Relaxed structures from a DFT study of the reaction O-HfBr3* + H → O-HfBr2* + HBr (ligand's removal by a hydrogen atom; following O-H* + HfBr4 → O-HfBr3* + HBr; the grafted Hf is bonded to one O and one OH of the surface) on α-cristobalite SiO2(101) with 4.9 single silanols per nm²

They can include metastable forms and reference structures, such as a clean host or a free molecule. Learned potentials proposed many of the starting structures, and made any amorphous part.

A slab (Br2H15HfO64Si32, net moment 1 μB), relaxed in r2SCAN+rVV10 with the first 40 atoms held:
114
Lattice="12.8567 0 0 -2.0524 12.6918 0 0 0 25" pbc="T T F"
H 7.08 2.814 6
H 3.353 5.987 6
H -0.375 9.16 6
H 8.755 12.333 6
H 1.73 0.184 6.474
H 10.859 3.357 6.474
H 7.132 6.53 6.474
H 3.405 9.703 6.474
O 5.86 1.102 7.332
O 2.133 4.275 7.332
O 11.262 7.448 7.332
O 7.535 10.621 7.332
Si 6.589 2.542 7.355
Si 2.862 5.715 7.355
Si -0.866 8.888 7.355
Si 8.264 12.061 7.355
Si 2.254 0.295 7.843
O 9.267 0.518 7.774
Si 11.383 3.467 7.843
O 5.539 3.691 7.774
Si 7.656 6.64 7.843
O 1.812 6.864 7.774
Si 3.929 9.813 7.843
O 10.941 10.037 7.774
O 0 2.816 7.898
O 9.129 5.989 7.898
O 5.402 9.162 7.898
O 1.675 12.335 7.898
Si 5.232 0.017 8.345
O 2.383 1.84 8.29
Si 1.505 3.19 8.345
O 11.512 5.013 8.29
Si 10.634 6.363 8.345
O 7.785 8.186 8.29
Si 6.907 9.536 8.345
O 4.058 11.358 8.29
O 7.806 2.577 8.414
O 4.078 5.75 8.414
O 0.351 8.923 8.414
O 9.481 12.096 8.414
Si 9.103 1.719 8.85
O 10.409 2.67 8.866
Si 5.38 4.895 8.851
O 6.682 5.848 8.863
Si 1.65 8.065 8.854
O 2.953 9.02 8.862
Si 10.78 11.237 8.856
O -0.777 12.197 8.862
O 5.276 0.673 9.819
O 10.653 6.987 9.83
O 6.913 10.188 9.822
O 1.518 3.782 9.851
O 8.879 1.141 10.342
O 1.455 7.486 10.347
O 5.19 4.338 10.353
O 10.594 10.663 10.354
O 1.713 11.671 11.126
Si 4.548 0.386 11.22
O 5.518 8.448 11.2
O 0.034 2.165 11.319
Si 0.849 3.563 11.301
O 9.263 5.271 11.255
Si 10 6.714 11.277
Si 6.273 9.876 11.264
O 3.567 1.615 11.583
O -0.13 4.798 11.628
O 8.955 7.898 11.616
O 5.198 11.024 11.661
Si 9.376 1.298 11.874
Si 5.684 4.533 11.885
Si 1.943 7.713 11.877
Si 11.077 10.835 11.894
O 10.84 0.655 12.06
O 7.15 3.908 12.094
O 3.414 7.087 12.1
O -0.3 10.246 12.118
O 2.072 9.279 12.233
O 9.493 2.846 12.309
O 5.792 6.085 12.313
Si 1.247 10.668 12.343
O -1.697 12.397 12.309
O 5.703 0.36 12.382
Si 12.365 1.072 12.393
O 2.005 3.551 12.443
Si 8.695 4.25 12.392
O 11.164 6.774 12.399
Si 4.955 7.462 12.366
O 7.441 9.918 12.376
Si 3.368 2.741 12.728
Si 5.001 12.206 12.732
O 8.339 0.464 12.802
O 4.609 3.753 12.806
Si -0.365 5.931 12.769
O 0.903 6.93 12.838
Si 8.749 9.039 12.752
O 10.032 10.02 12.824
O 1.596 11.43 13.702
O 8.894 4.952 13.845
O 5.135 8.219 13.8
O 12.556 1.778 13.85
O 3.22 1.911 14.148
O -0.705 5.229 14.195
H 6.015 8.168 14.199
O 8.379 8.352 14.177
O 4.53 11.58 14.194
H 9.763 4.855 14.254
H 4.594 10.623 14.324
H -0.234 4.425 14.433
H 8.764 7.494 14.384
H 12.59 1.211 14.626
Hf 4.596 0.151 14.731
H 2.602 2.151 14.863
Br 6.401 1.895 15.267
Br 2.914 0.351 16.659

A slab (Br2H15HfO64Si32, net moment 1 μB), relaxed in r2SCAN+rVV10 with the first 40 atoms held:
114
Lattice="12.8567 0 0 -2.0524 12.6918 0 0 0 25" pbc="T T F"
H 7.08 2.814 6
H 3.353 5.987 6
H -0.375 9.16 6
H 8.755 12.333 6
H 1.73 0.184 6.474
H 10.859 3.357 6.474
H 7.132 6.53 6.474
H 3.405 9.703 6.474
O 5.86 1.102 7.332
O 2.133 4.275 7.332
O 11.262 7.448 7.332
O 7.535 10.621 7.332
Si 6.589 2.542 7.355
Si 2.862 5.715 7.355
Si -0.866 8.888 7.355
Si 8.264 12.061 7.355
Si 2.254 0.295 7.843
O 9.267 0.518 7.774
Si 11.383 3.467 7.843
O 5.539 3.691 7.774
Si 7.656 6.64 7.843
O 1.812 6.864 7.774
Si 3.929 9.813 7.843
O 10.941 10.037 7.774
O 0 2.816 7.898
O 9.129 5.989 7.898
O 5.402 9.162 7.898
O 1.675 12.335 7.898
Si 5.232 0.017 8.345
O 2.383 1.84 8.29
Si 1.505 3.19 8.345
O 11.512 5.013 8.29
Si 10.634 6.363 8.345
O 7.785 8.186 8.29
Si 6.907 9.536 8.345
O 4.058 11.358 8.29
O 7.806 2.577 8.414
O 4.078 5.75 8.414
O 0.351 8.923 8.414
O 9.481 12.096 8.414
Si 1.644 8.061 8.845
Si 9.106 1.72 8.856
O 10.408 2.673 8.864
Si 5.379 4.896 8.855
O 6.682 5.849 8.862
O 2.951 9.015 8.866
Si 10.782 11.237 8.854
O -0.775 12.196 8.861
O 5.227 0.646 9.838
O 1.528 3.831 9.821
O 10.653 7.01 9.82
O 6.96 10.16 9.83
O 1.399 7.438 10.311
O 8.915 1.16 10.364
O 5.194 4.368 10.372
O 10.613 10.661 10.352
O 0.075 2.155 11.227
O 9.229 5.328 11.236
O 5.461 8.521 11.235
Si 4.559 0.412 11.288
Si 0.852 3.576 11.259
Si 9.996 6.757 11.267
Si 6.303 9.904 11.273
O 1.713 11.696 11.277
O -0.176 4.774 11.591
O 8.968 7.951 11.613
O 5.285 11.126 11.582
O 3.589 1.638 11.675
Si 1.91 7.644 11.828
Si 9.404 1.363 11.898
Si 5.667 4.574 11.909
Si 11.084 10.865 11.891
O 3.386 7.005 11.991
O 10.873 0.751 12.132
O 7.138 3.963 12.139
O 2.06 9.212 12.16
O -0.312 10.235 12.155
O 9.494 2.92 12.301
O 5.769 6.134 12.346
Si 4.886 7.483 12.333
O -1.652 12.434 12.259
O 5.748 0.385 12.401
Si 12.426 1.118 12.374
O 2.007 3.601 12.386
Si 8.688 4.318 12.39
O 11.164 6.78 12.383
O 7.428 9.899 12.425
Si 1.246 10.591 12.381
Si -0.391 5.894 12.745
Si 5.046 12.257 12.697
O 8.354 0.552 12.842
Si 3.346 2.794 12.796
O 4.615 3.793 12.849
O 0.897 6.874 12.825
Si 8.778 9.062 12.787
O 10.009 10.108 12.824
O 4.982 8.315 13.742
O -0.213 1.812 13.831
O 8.896 5.032 13.838
O 1.624 11.152 13.841
H 4.973 10.492 14.119
O 4.692 11.424 14.11
H 0.656 1.704 14.238
H 9.792 5.008 14.203
O -0.746 5.176 14.159
O 8.617 8.358 14.228
O 3.009 2.178 14.253
H -0.368 4.307 14.331
H 8.592 7.396 14.263
H 4.867 7.842 14.57
H 3.751 1.956 14.839
Hf 2.763 11.743 15.291
Br 5.887 1.33 15.776
Br 1.599 11.074 17.359

A slab (Br2H15HfO64Si32, net moment 1 μB), relaxed in r2SCAN+rVV10 with the first 40 atoms held:
114
Lattice="12.8567 0 0 -2.0524 12.6918 0 0 0 25" pbc="T T F"
H 7.08 2.814 6
H 3.353 5.987 6
H -0.375 9.16 6
H 8.755 12.333 6
H 1.73 0.184 6.474
H 10.859 3.357 6.474
H 7.132 6.53 6.474
H 3.405 9.703 6.474
O 5.86 1.102 7.332
O 2.133 4.275 7.332
O 11.262 7.448 7.332
O 7.535 10.621 7.332
Si 6.589 2.542 7.355
Si 2.862 5.715 7.355
Si -0.866 8.888 7.355
Si 8.264 12.061 7.355
Si 2.254 0.294 7.843
O 9.266 0.518 7.774
Si 11.383 3.467 7.843
O 5.539 3.691 7.774
Si 7.656 6.64 7.843
O 1.812 6.864 7.774
Si 3.929 9.813 7.843
O 10.942 10.037 7.774
O 0 2.816 7.898
O 9.129 5.989 7.898
O 5.402 9.162 7.898
O 1.675 12.335 7.898
Si 5.232 0.017 8.345
O 2.383 1.84 8.29
Si 1.505 3.19 8.345
O 11.512 5.013 8.29
Si 10.634 6.363 8.345
O 7.785 8.186 8.29
Si 6.907 9.536 8.345
O 4.058 11.358 8.29
O 7.806 2.577 8.414
O 4.078 5.75 8.414
O 0.351 8.923 8.414
O 9.48 12.096 8.414
Si 1.644 8.061 8.845
Si 9.106 1.72 8.856
O 10.408 2.673 8.865
Si 5.378 4.896 8.856
O 6.681 5.849 8.863
O 2.951 9.015 8.866
Si 10.782 11.237 8.855
O -0.775 12.197 8.861
O 5.226 0.647 9.837
O 1.528 3.834 9.82
O 10.653 7.01 9.82
O 6.96 10.16 9.831
O 1.399 7.44 10.312
O 8.916 1.159 10.364
O 5.193 4.367 10.372
O 10.614 10.661 10.352
O 0.078 2.156 11.226
O 9.227 5.33 11.238
O 5.462 8.521 11.237
Si 4.56 0.413 11.288
Si 0.853 3.578 11.257
Si 9.996 6.758 11.267
Si 6.303 9.904 11.273
O 1.717 11.695 11.278
O -0.176 4.775 11.59
O 8.969 7.954 11.612
O 5.286 11.126 11.583
O 3.589 1.638 11.675
Si 1.91 7.644 11.83
Si 9.406 1.364 11.898
Si 5.666 4.573 11.91
Si 11.085 10.867 11.892
O 3.385 7.005 11.992
O 10.876 0.754 12.133
O 7.138 3.962 12.138
O 2.06 9.212 12.164
O -0.31 10.237 12.155
O 9.494 2.922 12.3
O 5.768 6.132 12.345
Si 4.886 7.483 12.334
O -1.65 12.436 12.258
O 5.751 0.389 12.399
Si 12.429 1.12 12.374
O 2.009 3.605 12.383
Si 8.687 4.318 12.39
O 11.164 6.781 12.383
O 7.429 9.9 12.425
Si 1.248 10.593 12.383
Si -0.392 5.895 12.745
Si 5.047 12.259 12.697
O 8.357 0.551 12.843
Si 3.345 2.794 12.796
O 0.896 6.874 12.826
Si 8.78 9.064 12.787
O 10.01 10.11 12.824
O 4.615 3.79 12.851
O 4.983 8.314 13.743
O -0.208 1.815 13.83
O 8.894 5.03 13.84
O 1.624 11.154 13.843
H 4.977 10.496 14.121
O 4.692 11.427 14.111
H 0.665 1.716 14.231
H 9.79 5.01 14.203
O -0.749 5.175 14.159
O 8.621 8.358 14.228
O 3 2.177 14.251
H -0.37 4.306 14.332
H 8.59 7.396 14.261
H 4.857 7.842 14.57
H 3.738 1.95 14.84
Hf 2.761 11.728 15.3
Br 5.865 1.322 15.789
Br 1.614 11.02 17.364
